Relaxed surfaces of TaNTi (P4/nmm)

Miller indices refer to the conventional cell with roughly a = 3.1 Å, c = 8.4 Å. A slab's termination, or an adsorbate's site, needn't be the most stable one. Unless it was free, the lattice is the bulk crystal's, which may come from another functional.

A (001) slab (2 N, 2 Ta and 2 Ti atoms), relaxed in RPBE:
6
Lattice="2.9897 0 0 0 2.9897 0 0 0 21.6675" pbc="T T F"
N 0.747 0.747 7.389
Ti 2.242 2.242 7.551
Ta 0.747 0.747 9.637
Ta 2.242 2.242 12.031
Ti 0.747 0.747 14.116
N 2.242 2.242 14.278

A (001) slab with H added as an adsorbate (1 H, 8 N, 8 Ta and 8 Ti atoms), relaxed in RPBE with the first 12 atoms held:
25
Lattice="5.9794 0 0 0 5.9794 0 0 0 21.6675" pbc="T T F"
N 0.747 0.747 6.139
N 3.737 0.747 6.139
N 0.747 3.737 6.139
N 3.737 3.737 6.139
Ti 2.242 2.242 6.301
Ti 5.232 2.242 6.301
Ti 2.242 5.232 6.301
Ti 5.232 5.232 6.301
Ta 0.747 0.747 8.387
Ta 3.737 0.747 8.387
Ta 0.747 3.737 8.387
Ta 3.737 3.737 8.387
Ta 2.242 2.242 10.762
Ta 5.232 2.242 10.762
Ta 2.242 5.232 10.762
Ta 5.232 5.232 10.762
Ti 3.737 3.737 12.826
Ti 3.737 0.747 12.869
Ti 0.747 3.737 12.869
N 2.241 2.241 12.965
N 5.233 2.241 12.965
N 2.241 5.233 12.965
N 5.233 5.233 12.965
Ti 0.747 0.747 13.114
H 0.747 0.747 14.884

A (001) slab with H added as an adsorbate (1 H, 8 N, 8 Ta and 8 Ti atoms), relaxed in RPBE with the first 12 atoms held:
25
Lattice="5.9794 0 0 0 5.9794 0 0 0 21.6675" pbc="T T F"
N 0.747 0.747 6.139
N 3.737 0.747 6.139
N 0.747 3.737 6.139
N 3.737 3.737 6.139
Ti 2.242 2.242 6.301
Ti 5.232 2.242 6.301
Ti 2.242 5.232 6.301
Ti 5.232 5.232 6.301
Ta 0.747 0.747 8.387
Ta 3.737 0.747 8.387
Ta 0.747 3.737 8.387
Ta 3.737 3.737 8.387
Ta 2.243 2.242 10.632
Ta 5.232 2.242 10.788
Ta 2.242 5.232 10.788
Ta 5.232 5.232 10.769
Ti 0.742 0.742 12.881
Ti 3.742 0.742 12.881
Ti 0.742 3.743 12.881
Ti 3.742 3.743 12.881
N 5.232 2.242 13.021
N 2.242 5.232 13.021
N 5.232 5.232 13.023
N 2.242 2.242 13.592
H 2.242 2.242 14.631

A (001) slab with OH added as an adsorbate (1 H, 8 N, 1 O, 8 Ta and 8 Ti atoms), relaxed in RPBE with the first 12 atoms held:
26
Lattice="5.9794 0 0 0 5.9794 0 0 0 21.6675" pbc="T T F"
N 0.747 0.747 6.139
N 3.737 0.747 6.139
N 0.747 3.737 6.139
N 3.737 3.737 6.139
Ti 2.242 2.242 6.301
Ti 5.232 2.242 6.301
Ti 2.242 5.232 6.301
Ti 5.232 5.232 6.301
Ta 0.747 0.747 8.387
Ta 3.737 0.747 8.387
Ta 0.747 3.737 8.387
Ta 3.737 3.737 8.387
Ta 2.241 2.246 10.754
Ta 5.24 2.234 10.76
Ta 2.237 5.237 10.755
Ta 5.228 5.233 10.754
Ti 3.736 0.753 12.818
Ti 0.741 3.738 12.818
Ti 3.734 3.74 12.814
N 2.233 2.239 12.926
N 2.225 5.249 12.94
N 5.235 5.241 12.926
N 5.234 2.24 12.953
Ti 0.745 0.75 13.305
O 0.712 0.783 15.18
H 0.195 1.3 15.813

A (001) slab with OH added as an adsorbate (1 H, 8 N, 1 O, 8 Ta and 8 Ti atoms), relaxed in RPBE with the first 12 atoms held:
26
Lattice="5.9794 0 0 0 5.9794 0 0 0 21.6675" pbc="T T F"
N 0.747 0.747 6.139
N 3.737 0.747 6.139
N 0.747 3.737 6.139
N 3.737 3.737 6.139
Ti 2.242 2.242 6.301
Ti 5.232 2.242 6.301
Ti 2.242 5.232 6.301
Ti 5.232 5.232 6.301
Ta 0.747 0.747 8.387
Ta 3.737 0.747 8.387
Ta 0.747 3.737 8.387
Ta 3.737 3.737 8.387
Ta 2.242 2.224 10.723
Ta 2.242 5.265 10.719
Ta 5.232 2.23 10.774
Ta 5.232 5.237 10.774
N 2.242 2.295 12.794
Ti 0.714 3.736 12.78
Ti 3.771 3.736 12.78
N 2.242 5.187 12.789
N 5.232 2.205 13.049
N 5.232 5.269 13.025
Ti 0.802 0.744 13.147
Ti 3.683 0.744 13.147
O 2.242 0.669 14.812
H 2.242 1.492 15.329

A (001) slab (8 N, 8 Ta and 8 Ti atoms), relaxed in RPBE with the first 12 atoms held:
24
Lattice="5.9794 0 0 0 5.9794 0 0 0 21.6675" pbc="T T F"
N 0.747 0.747 6.139
N 3.737 0.747 6.139
N 0.747 3.737 6.139
N 3.737 3.737 6.139
Ti 2.242 2.242 6.301
Ti 5.232 2.242 6.301
Ti 2.242 5.232 6.301
Ti 5.232 5.232 6.301
Ta 0.747 0.747 8.387
Ta 3.737 0.747 8.387
Ta 0.747 3.737 8.387
Ta 3.737 3.737 8.387
Ta 2.242 2.241 10.768
Ta 5.232 2.242 10.768
Ta 2.243 5.232 10.768
Ta 5.233 5.233 10.768
Ti 3.738 3.736 12.848
Ti 0.748 0.747 12.852
Ti 3.737 0.747 12.851
Ti 0.748 3.737 12.851
N 2.242 2.242 13.014
N 5.232 2.242 13.015
N 2.243 5.231 13.014
N 5.232 5.232 13.014
